Relaxed structures from a DFT study of the W2N (fcc metal with ordered N in half of its octahedral holes)(001) / fcc Ir(111) junction

They can include metastable forms and reference structures, such as a clean host or a free molecule. Learned potentials proposed many of the starting structures, and made any amorphous part.

The stack (74 Ir, 25 N and 50 W atoms), relaxed in r2SCAN under constraints:
149
Lattice="9.6959 0 0 -0.1885 9.6922 0 0 0 33" pbc="T T F"
W 4.848 0 6.5
W 0.932 1.938 6.5
W 6.712 3.877 6.5
W 2.796 5.815 6.5
W 8.575 7.754 6.5
N 2.89 0.969 6.65
N 8.67 2.908 6.65
N 4.754 4.846 6.65
N 0.838 6.785 6.65
N 6.617 8.723 6.65
W 7.738 0.969 6.812
W 3.822 2.908 6.812
W -0.094 4.846 6.812
W 5.686 6.785 6.812
W 1.77 8.723 6.812
W 0 0 8.438
W 5.78 1.938 8.438
W 1.864 3.877 8.438
W 7.644 5.815 8.438
W 3.728 7.754 8.438
N 4.848 0 8.6
N 0.932 1.938 8.6
N 6.712 3.877 8.6
N 2.796 5.815 8.6
N 8.575 7.754 8.6
W 2.89 0.969 8.749
W 8.67 2.908 8.749
W 4.754 4.846 8.749
W 0.838 6.785 8.749
W 6.617 8.723 8.749
W 7.728 0.967 10.349
W 3.791 2.903 10.417
W 9.591 4.839 10.37
W 5.686 6.763 10.381
W 1.777 8.718 10.401
N 5.804 1.95 10.547
N 0.006 0.002 10.583
N 1.834 3.884 10.581
N 7.662 5.802 10.593
N 3.724 7.762 10.566
W 4.812 0.028 10.743
W 0.977 1.874 10.74
W 8.631 7.753 10.739
W 6.703 3.9 10.77
W 2.736 5.861 10.769
W 4.728 4.873 12.246
W 6.637 8.74 12.248
W 2.866 0.97 12.338
N 7.736 0.95 12.442
N 9.532 4.704 12.414
N 3.785 2.921 12.532
N 5.684 6.794 12.495
N 1.748 8.725 12.505
W 0.882 6.843 12.632
W 5.718 2.026 12.673
W 8.848 2.704 12.65
W 1.872 3.916 12.707
W 7.661 5.994 12.707
W 3.768 7.736 12.709
W 9.501 9.655 12.778
N 9.145 6.502 14.012
N 0.666 3.068 14.112
N 4.796 4.885 14.249
N 6.447 8.869 14.245
N 2.756 1.009 14.337
W 6.605 3.926 14.446
W 4.788 0.129 14.489
W 7.552 1.103 14.571
W 9.221 4.611 14.624
W 3.003 5.728 14.555
W 2.021 8.566 14.643
W 3.83 2.924 14.701
W 5.668 6.912 14.702
W 8.267 8.083 14.74
W 0.671 1.272 14.98
Ir 8.109 2.844 16.528
Ir 7.364 5.411 16.643
Ir 2.107 6.808 16.713
Ir 8.75 0.263 16.807
Ir 6.142 0.9 16.818
Ir 5.482 3.494 16.817
Ir 2.869 4.204 16.818
Ir 4.041 8.691 16.772
Ir 3.539 1.597 16.9
Ir 4.744 6.099 16.924
Ir 6.672 7.984 16.922
Ir 0.295 4.808 16.972
Ir 9.281 7.383 16.952
Ir 1.412 9.403 16.984
Ir 4.637 0.463 19.108
Ir 2.047 1.162 19.122
Ir 9.151 1.774 19.075
Ir 6.558 2.422 19.056
Ir 3.922 3.052 19.103
Ir 1.354 3.689 19.091
Ir 8.462 4.337 19.065
Ir 5.86 4.987 19.083
Ir 3.245 5.645 19.142
Ir 7.754 6.926 19.11
Ir 5.131 7.58 19.135
Ir 2.565 8.23 19.133
Ir -0.045 8.883 19.13
Ir 7.037 9.54 19.111
Ir 0.684 6.291 19.152
Ir 0.543 0.694 21.337
Ir 7.648 1.339 21.327
Ir 5.055 1.977 21.32
Ir 9.543 3.271 21.325
Ir 6.958 3.914 21.327
Ir 4.358 4.554 21.325
Ir 8.854 5.856 21.338
Ir 6.262 6.494 21.341
Ir 8.151 8.445 21.341
Ir 5.557 9.082 21.344
Ir 3.144 0.042 21.35
Ir 2.451 2.623 21.36
Ir 1.752 5.198 21.365
Ir 3.662 7.142 21.355
Ir 1.059 7.803 21.356
Ir 8.755 0.249 23.551
Ir 6.157 0.895 23.551
Ir 3.559 1.541 23.551
Ir 0.961 2.187 23.551
Ir 8.059 2.833 23.551
Ir 5.461 3.479 23.551
Ir 2.862 4.126 23.551
Ir 0.264 4.772 23.551
Ir 7.362 5.418 23.551
Ir 4.764 6.064 23.551
Ir 2.166 6.71 23.551
Ir 9.263 7.356 23.551
Ir 6.665 8.003 23.551
Ir 4.067 8.649 23.551
Ir 1.469 9.295 23.551
Ir 4.663 0.459 25.783
Ir 2.064 1.105 25.783
Ir 9.162 1.751 25.783
Ir 6.564 2.397 25.783
Ir 3.966 3.043 25.783
Ir 1.368 3.69 25.783
Ir 8.466 4.336 25.783
Ir 5.867 4.982 25.783
Ir 3.269 5.628 25.783
Ir 0.671 6.274 25.783
Ir 7.769 6.92 25.783
Ir 5.171 7.567 25.783
Ir 2.573 8.213 25.783
Ir -0.025 8.859 25.783
Ir 7.072 9.505 25.783

The stack (75 Ir, 26 N and 52 W atoms), relaxed in r2SCAN under constraints:
153
Lattice="9.6959 0 0 -0.1885 9.6922 0 0 0 33" pbc="T T F"
W 4.848 0 6.5
W 0.932 1.938 6.5
W 6.712 3.877 6.5
W 2.796 5.815 6.5
W 8.575 7.754 6.5
N 2.89 0.969 6.65
N 8.67 2.908 6.65
N 4.754 4.846 6.65
N 0.838 6.785 6.65
N 6.617 8.723 6.65
W 7.738 0.969 6.812
W 3.822 2.908 6.812
W -0.094 4.846 6.812
W 5.686 6.785 6.812
W 1.77 8.723 6.812
W 0 0 8.438
W 5.78 1.938 8.438
W 1.864 3.877 8.438
W 7.644 5.815 8.438
W 3.728 7.754 8.438
N 4.848 0 8.6
N 0.932 1.938 8.6
N 6.712 3.877 8.6
N 2.796 5.815 8.6
N 8.575 7.754 8.6
W 2.89 0.969 8.749
W 8.67 2.908 8.749
W 4.754 4.846 8.749
W 0.838 6.785 8.749
W 6.617 8.723 8.749
W -0.074 4.859 10.29
W 7.749 0.974 10.402
W 5.691 6.755 10.357
W 1.764 8.721 10.381
N 0.009 0.004 10.516
W 3.808 2.833 10.482
N 5.794 1.941 10.601
N 1.849 3.877 10.587
N 7.647 5.808 10.6
N 3.759 7.771 10.555
W 4.764 0.075 10.789
W 0.961 1.929 10.823
W 6.675 3.917 10.805
W 2.78 5.826 10.777
W 8.572 7.757 10.762
N -0.059 4.858 12.294
W 4.756 4.881 12.347
W 2.782 0.898 12.439
N 7.702 0.995 12.438
W 0.729 6.814 12.367
N 5.716 6.784 12.387
N 1.704 8.686 12.413
W 8.65 3.095 12.507
N 3.816 2.857 12.594
W 3.701 7.806 12.642
W 1.955 3.915 12.749
W 7.675 5.993 12.741
W 9.385 9.596 12.651
W 5.782 2.006 12.806
W 6.574 8.814 12.848
N 9.038 6.454 14.158
N 4.943 8.606 14.188
N 5.059 5.144 14.293
N 2.297 0.934 14.462
W 8.184 1.476 14.455
N 1.346 4.715 14.522
N 3.055 6.981 14.466
W 3.836 2.14 14.959
W 6.255 3.764 15.03
W 8.069 7.96 15.054
W 5.852 0.52 15.185
W 1.023 2.733 15.209
W 8.855 4.62 15.181
W 3.262 4.849 15.182
W 1.106 6.802 15.179
W 5.38 6.907 15.158
W 3.109 8.888 15.201
W 0.457 9.621 15.255
Ir 8.25 1.951 16.886
Ir 5.588 2.554 17.211
Ir 2.986 3.231 17.236
Ir 7.464 4.483 17.347
Ir 4.914 5.169 17.271
Ir 9.365 6.44 17.346
Ir 6.803 7.107 17.282
Ir 3.726 0.664 17.353
Ir 4.235 7.75 17.403
Ir 1.616 8.381 17.353
Ir 8.711 9.057 17.429
Ir 1.106 1.312 17.472
Ir 0.396 3.855 17.47
Ir 2.302 5.796 17.459
Ir 6.187 9.688 17.525
Ir 2.62 1.709 19.647
Ir 7.107 3.004 19.622
Ir 4.504 3.643 19.606
Ir 6.422 5.597 19.636
Ir 3.817 6.244 19.641
Ir 7.827 0.443 19.68
Ir 5.222 1.066 19.657
Ir -0.005 2.364 19.68
Ir 1.903 4.308 19.659
Ir 8.997 4.956 19.679
Ir 1.198 6.892 19.668
Ir 8.323 7.531 19.659
Ir 5.715 8.162 19.671
Ir 3.107 8.83 19.651
Ir 0.522 9.465 19.692
Ir 2.205 0.221 21.895
Ir 9.303 0.87 21.904
Ir 6.699 1.514 21.887
Ir 4.11 2.155 21.884
Ir 1.512 2.802 21.885
Ir 8.592 3.444 21.886
Ir 6 4.09 21.868
Ir 3.415 4.732 21.871
Ir 0.806 5.381 21.89
Ir 7.898 6.031 21.894
Ir 5.302 6.665 21.891
Ir 2.708 7.318 21.881
Ir 0.108 7.973 21.907
Ir 7.205 8.618 21.891
Ir 4.613 9.255 21.886
Ir 6.293 0.007 24.097
Ir 3.695 0.654 24.097
Ir 1.097 1.3 24.097
Ir 8.195 1.946 24.097
Ir 5.597 2.592 24.097
Ir 2.999 3.238 24.097
Ir 0.4 3.884 24.097
Ir 7.498 4.531 24.097
Ir 4.9 5.177 24.097
Ir 2.302 5.823 24.097
Ir 9.4 6.469 24.097
Ir 6.801 7.115 24.097
Ir 4.203 7.761 24.097
Ir 1.605 8.407 24.097
Ir 8.703 9.054 24.097
Ir 7.788 0.443 26.329
Ir 5.19 1.09 26.329
Ir 2.592 1.736 26.329
Ir -0.007 2.382 26.329
Ir 7.091 3.028 26.329
Ir 4.493 3.674 26.329
Ir 1.895 4.32 26.329
Ir 8.993 4.967 26.329
Ir 6.395 5.613 26.329
Ir 3.796 6.259 26.329
Ir 1.198 6.905 26.329
Ir 8.296 7.551 26.329
Ir 5.698 8.197 26.329
Ir 3.1 8.843 26.329
Ir 0.502 9.49 26.329

One of the parted halves (25 N and 50 W atoms), relaxed in r2SCAN with the first 30 atoms held:
75
Lattice="9.6959 0 0 -0.1885 9.6922 0 0 0 33" pbc="T T F"
W 4.848 0 6.5
W 0.932 1.938 6.5
W 6.712 3.877 6.5
W 2.796 5.815 6.5
W 8.575 7.754 6.5
N 2.89 0.969 6.65
N 8.67 2.908 6.65
N 4.754 4.846 6.65
N 0.838 6.785 6.65
N 6.617 8.723 6.65
W 7.738 0.969 6.812
W 3.822 2.908 6.812
W -0.094 4.846 6.812
W 5.686 6.785 6.812
W 1.77 8.723 6.812
W 0 0 8.438
W 5.78 1.938 8.438
W 1.864 3.877 8.438
W 7.644 5.815 8.438
W 3.728 7.754 8.438
N 4.848 0 8.6
N 0.932 1.938 8.6
N 6.712 3.877 8.6
N 2.796 5.815 8.6
N 8.575 7.754 8.6
W 2.89 0.969 8.749
W 8.67 2.908 8.749
W 4.754 4.846 8.749
W 0.838 6.785 8.749
W 6.617 8.723 8.749
W 7.735 0.967 10.334
W 3.82 2.907 10.337
W 9.601 4.847 10.335
W 5.685 6.787 10.335
W 1.768 8.726 10.334
N 0 0 10.569
N 5.779 1.939 10.57
N 1.864 3.877 10.57
N 7.643 5.816 10.57
N 3.727 7.754 10.571
W 2.799 5.813 10.75
W 4.847 0 10.751
W 0.937 1.936 10.756
W 6.709 3.879 10.751
W 8.573 7.755 10.755
N 7.734 0.974 12.415
N 3.82 2.906 12.418
N -0.095 4.845 12.415
N 5.685 6.788 12.416
N 1.771 8.718 12.415
W 2.898 0.963 12.501
W 8.66 2.912 12.5
W 4.755 4.847 12.502
W 0.853 6.777 12.499
W 6.612 8.725 12.5
W 9.692 0.003 12.707
W 5.777 1.939 12.711
W 1.867 3.893 12.71
W 7.635 5.804 12.71
W 3.723 7.754 12.712
W 4.851 -0.001 14.319
W 0.929 1.94 14.311
W 6.714 3.874 14.324
W 2.791 5.817 14.325
W 8.577 7.753 14.311
W 7.743 0.961 14.426
W 3.813 2.915 14.428
W 9.593 4.852 14.427
W 5.682 6.778 14.428
W 1.752 8.743 14.427
N 2.89 0.975 14.668
N 8.669 2.907 14.664
N 4.752 4.845 14.67
N 0.838 6.789 14.663
N 6.617 8.717 14.665

One of the parted halves (75 Ir atoms), relaxed in r2SCAN with the first 30 atoms held:
75
Lattice="9.6959 0 0 -0.1885 9.6922 0 0 0 33" pbc="T T F"
Ir 6.181 0.373 23.608
Ir 3.582 1.019 23.608
Ir 0.984 1.665 23.608
Ir 8.082 2.311 23.608
Ir 5.484 2.957 23.608
Ir 2.886 3.604 23.608
Ir 0.288 4.25 23.608
Ir 7.385 4.896 23.608
Ir 4.787 5.542 23.608
Ir 2.189 6.188 23.608
Ir 9.287 6.834 23.608
Ir 6.689 7.481 23.608
Ir 4.091 8.127 23.608
Ir 1.492 8.773 23.608
Ir 8.59 9.419 23.608
Ir 0.577 0.163 25.84
Ir 7.675 0.809 25.84
Ir 5.077 1.455 25.84
Ir 2.479 2.101 25.84
Ir 9.577 2.747 25.84
Ir 6.978 3.393 25.84
Ir 4.38 4.04 25.84
Ir 1.782 4.686 25.84
Ir 8.88 5.332 25.84
Ir 6.282 5.978 25.84
Ir 3.684 6.624 25.84
Ir 1.085 7.27 25.84
Ir 8.183 7.917 25.84
Ir 5.585 8.563 25.84
Ir 2.987 9.209 25.84
Ir 6.201 0.351 16.969
Ir 3.603 0.997 16.969
Ir 1.005 1.643 16.969
Ir 8.103 2.29 16.969
Ir 5.504 2.935 16.969
Ir 2.906 3.582 16.969
Ir 0.308 4.228 16.969
Ir 7.406 4.874 16.969
Ir 4.808 5.52 16.969
Ir 2.21 6.166 16.969
Ir 9.307 6.812 16.969
Ir 6.709 7.459 16.969
Ir 4.111 8.105 16.969
Ir 1.513 8.751 16.969
Ir 8.61 9.397 16.969
Ir 0.596 0.145 19.156
Ir 7.693 0.79 19.156
Ir 5.095 1.437 19.156
Ir 2.497 2.083 19.156
Ir 9.595 2.729 19.156
Ir 6.997 3.375 19.156
Ir 4.399 4.021 19.156
Ir 1.8 4.668 19.156
Ir 8.898 5.314 19.156
Ir 6.3 5.96 19.156
Ir 3.702 6.606 19.156
Ir 1.104 7.252 19.156
Ir 8.202 7.898 19.156
Ir 5.603 8.544 19.156
Ir 3.005 9.191 19.156
Ir 2.089 0.581 21.385
Ir 9.187 1.227 21.386
Ir 6.588 1.874 21.386
Ir 3.99 2.52 21.386
Ir 1.392 3.166 21.386
Ir 8.49 3.812 21.386
Ir 5.892 4.458 21.386
Ir 3.294 5.104 21.386
Ir 0.696 5.751 21.385
Ir 7.793 6.397 21.386
Ir 5.195 7.043 21.386
Ir 2.597 7.689 21.386
Ir -0.001 8.335 21.386
Ir 7.097 8.981 21.386
Ir 4.498 9.628 21.386
